Relaxed structures: P63/mmc Ti2AlN(10-10) on Cmc21 WP2(010)

2 cells of Ti2AlN(10-10) on 5 of WP2(010), with [1-210] along [10-1]; the film is strained by −0.1% and −2.5% in the plane and +1.0% along its normal. The learned potential PET-MAD placed the film on the substrate, for up to three pairs of terminations. DFT then relaxed up to 6 Å on each side of the interface, with the rest of the substrate held and the rest of the film rigid, and the same atoms of each slab alone.

The interface (20 Al, 20 N, 60 P, 40 Ti and 30 W atoms), relaxed in r2SCAN+rVV10:
170
Lattice="3.1716 4.9722 0 -12.6863 4.9722 0 0 0 43.2" pbc="T T F"
P -7.925 3.789 6.581
P -4.753 3.789 6.581
P -1.582 3.789 6.581
P 1.59 3.789 6.581
P -7.925 8.761 6.581
P -11.097 5.537 7.949
P -7.925 5.537 7.949
P -4.753 5.537 7.949
P -1.582 5.537 7.949
P 1.59 5.537 7.949
W -6.339 2.5 7.99
W -3.168 2.5 7.99
W 0.004 2.5 7.99
W -9.511 7.472 7.99
W -6.339 7.472 7.99
P -4.753 3.082 9.725
P -1.582 3.082 9.725
P 1.59 3.082 9.725
P -7.925 8.055 9.725
P -4.753 8.055 9.725
W -12.683 4.971 9.887
W -9.511 4.971 9.887
W -6.34 4.971 9.887
W -3.168 4.971 9.887
W 0.003 4.971 9.887
P -1.583 1.459 11.123
P -11.098 6.431 11.123
P -7.927 6.431 11.123
P -4.755 6.431 11.123
P -1.583 6.431 11.123
P -9.515 3.981 12.215
P -6.343 3.981 12.215
P -3.172 3.981 12.215
P 0 3.981 12.215
P -9.515 8.953 12.215
W -4.757 2.482 13.413
W -1.586 2.482 13.413
W -11.101 7.455 13.413
W -7.929 7.455 13.413
W -4.757 7.455 13.413
P 0 0.583 13.678
P -9.515 5.555 13.678
P -6.343 5.555 13.678
P -3.172 5.555 13.678
P 0 5.555 13.678
P -6.343 3.069 15.228
P -3.172 3.069 15.228
P 0 3.069 15.228
P -9.515 8.041 15.228
P -6.343 8.041 15.228
W -11.101 4.968 15.493
W -7.929 4.968 15.493
W -4.757 4.968 15.493
W -1.586 4.968 15.493
W 1.586 4.968 15.493
P -3.172 1.495 16.691
P 0 1.495 16.691
P -9.515 6.467 16.691
P -6.343 6.467 16.691
P -3.172 6.467 16.691
P -7.924 3.926 17.766
P -4.75 3.931 17.781
P -1.584 3.96 17.782
P 1.585 3.987 17.785
P -7.931 8.935 17.773
W -3.162 2.475 19.035
W 0.003 2.499 19.012
W -6.342 7.427 18.989
W -3.164 7.423 19.04
W -9.526 7.463 18.98
P -7.937 5.535 19.171
P -4.738 5.525 19.199
P -1.566 5.539 19.226
P -11.111 5.559 19.219
P 1.593 5.573 19.244
P 1.571 3.172 20.822
P -7.96 8.079 20.766
P -1.55 3.064 20.897
W -9.502 4.929 20.942
W -6.356 4.884 20.918
P -4.767 7.993 20.892
P -4.73 2.954 20.955
W -3.157 4.953 20.966
W 0.006 5.019 21.021
W 0.009 0.018 21.056
P -7.858 6.334 21.999
P -11.039 6.467 22.116
P -4.756 6.246 22.236
P -1.621 1.434 22.357
P -1.641 6.257 22.434
Al -7.885 8.466 23.395
Al -9.462 5.707 23.736
Ti -8.206 3.243 23.804
Ti 0.303 0.919 24.037
Ti 1.967 3.384 23.968
Ti -6.644 5.8 23.957
N -6.574 3.916 24.811
N 0.253 2.787 24.869
N 1.813 5.199 24.914
N -5.001 6.429 24.954
Ti -1.432 2.102 25.714
Ti -3.342 7.087 25.747
Ti -4.964 4.598 25.788
Ti 0.164 4.574 25.755
Al -8.728 7.151 25.806
Al -10.376 4.557 25.888
Ti -7.702 4.621 26.533
Ti 1.316 2.076 26.568
Ti 2.88 4.572 26.597
Ti -6.093 7.104 26.57
Al -3.969 2.114 26.721
Al -2.4 4.59 26.705
N -0.458 1.492 27.441
N -5.955 5.231 27.448
N -4.35 7.717 27.437
N 1.129 3.967 27.453
Ti -0.598 3.346 28.347
Ti -5.794 3.356 28.346
Al -9.527 5.846 28.306
Al -7.955 8.318 28.345
Ti -2.181 0.869 28.351
Ti -4.205 5.843 28.351
Ti 2.127 3.334 29.166
Ti -8.518 3.377 29.162
Al -3.196 3.356 29.221
Ti -12.137 5.819 29.162
Al -1.607 5.841 29.218
Ti -6.932 5.856 29.164
N 0.373 2.732 30.05
N 1.959 5.218 30.05
N -6.761 3.975 30.051
N -5.175 6.461 30.051
Ti -1.387 2.106 30.92
Al -10.329 4.601 30.908
Ti -5.005 4.597 30.92
Ti 0.199 4.593 30.92
Al -8.743 7.087 30.908
Ti -3.42 7.083 30.92
Al -3.988 2.111 31.794
Ti 1.341 2.101 31.759
Ti -7.732 4.606 31.757
Al -2.402 4.597 31.794
Ti 2.927 4.587 31.759
Ti -6.147 7.092 31.757
N -0.394 1.479 32.642
N 1.192 3.966 32.642
N -5.996 5.228 32.641
N -4.41 7.714 32.641
Al -9.533 5.846 33.437
Al -7.948 8.333 33.437
Ti -2.151 0.871 33.5
Ti -5.823 3.346 33.499
Ti -0.565 3.357 33.5
Ti -4.237 5.832 33.499
Al -3.192 3.352 34.313
Al -1.606 5.838 34.313
Ti -8.539 3.359 34.368
Ti -12.119 5.832 34.369
Ti -6.953 5.845 34.368
Ti -10.533 8.318 34.369
N 0.459 2.699 35.298
N -6.843 4.006 35.302
N 2.044 5.185 35.298
N -5.257 6.492 35.302
Ti -5.059 4.596 35.946
Ti -3.474 7.083 35.946
Ti -1.322 2.105 35.95
Ti 0.264 4.591 35.95
Al -3.986 2.111 36.7
Al -2.4 4.597 36.7

The strained slab of P63/mmc Ti2AlN(10-10) alone (20 Al, 20 N and 40 Ti atoms), relaxed in r2SCAN+rVV10:
80
Lattice="3.1716 4.9722 0 -12.6863 4.9722 0 0 0 26.88" pbc="T T F"
Al -9.513 5.861 6.683
Al -7.927 8.347 6.683
Ti 0.531 0.886 7.517
Ti -8.455 3.377 7.517
Ti 2.116 3.372 7.517
Ti -6.87 5.863 7.517
N 0.308 2.793 8.173
N -6.647 3.956 8.174
N 1.894 5.279 8.173
N -5.062 6.442 8.174
Ti -1.354 2.121 9.123
Al -10.306 4.618 9.148
Ti -4.985 4.628 9.124
Ti 0.232 4.607 9.123
Al -8.72 7.104 9.148
Ti -3.4 7.114 9.124
Ti 1.348 2.116 9.98
Ti -7.688 4.633 9.981
Ti 2.934 4.603 9.98
Ti -6.102 7.119 9.981
Al -3.963 2.132 10.056
Al -2.377 4.618 10.056
N -0.417 1.516 10.843
N 1.169 4.002 10.843
N -5.923 5.233 10.843
N -4.337 7.719 10.843
Ti -2.157 0.898 11.729
Ti -5.769 3.365 11.729
Ti -0.571 3.384 11.729
Al -9.513 5.861 11.677
Ti -4.183 5.851 11.729
Al -7.927 8.347 11.677
Ti -8.489 3.384 12.555
Al -3.17 3.375 12.596
Ti -12.123 5.852 12.555
Ti -6.903 5.87 12.555
Al -1.584 5.861 12.596
Ti -10.537 8.338 12.555
N 0.398 2.753 13.44
N -6.736 3.996 13.442
N 1.984 5.239 13.44
N -5.151 6.482 13.442
Ti -1.363 2.127 14.31
Al -10.305 4.622 14.299
Ti -4.981 4.618 14.311
Ti 0.223 4.614 14.31
Al -8.719 7.108 14.299
Ti -3.395 7.104 14.311
Ti -7.708 4.627 15.147
Ti -11.321 7.094 15.15
Ti -6.122 7.113 15.147
Ti -9.735 9.58 15.15
Al -3.963 2.132 15.185
Al -2.378 4.618 15.185
N -0.37 1.5 16.032
N 1.216 3.986 16.032
N -5.971 5.249 16.031
N -4.385 7.735 16.031
Al -9.509 5.867 16.828
Al -7.923 8.354 16.828
Ti -2.127 0.892 16.89
Ti -5.798 3.367 16.889
Ti -0.541 3.378 16.89
Ti -4.212 5.853 16.889
Al -3.168 3.373 17.703
Al -1.582 5.859 17.703
Ti -8.514 3.38 17.759
Ti -12.094 5.853 17.76
Ti -6.929 5.866 17.759
Ti -10.508 8.339 17.76
N 0.483 2.72 18.689
N -6.819 4.027 18.693
N 2.069 5.206 18.689
N -5.233 6.513 18.693
Ti -1.298 2.126 19.34
Ti -5.035 4.617 19.336
Ti 0.288 4.612 19.34
Ti -3.449 7.104 19.336
Al -3.961 2.131 20.091
Al -2.376 4.618 20.091
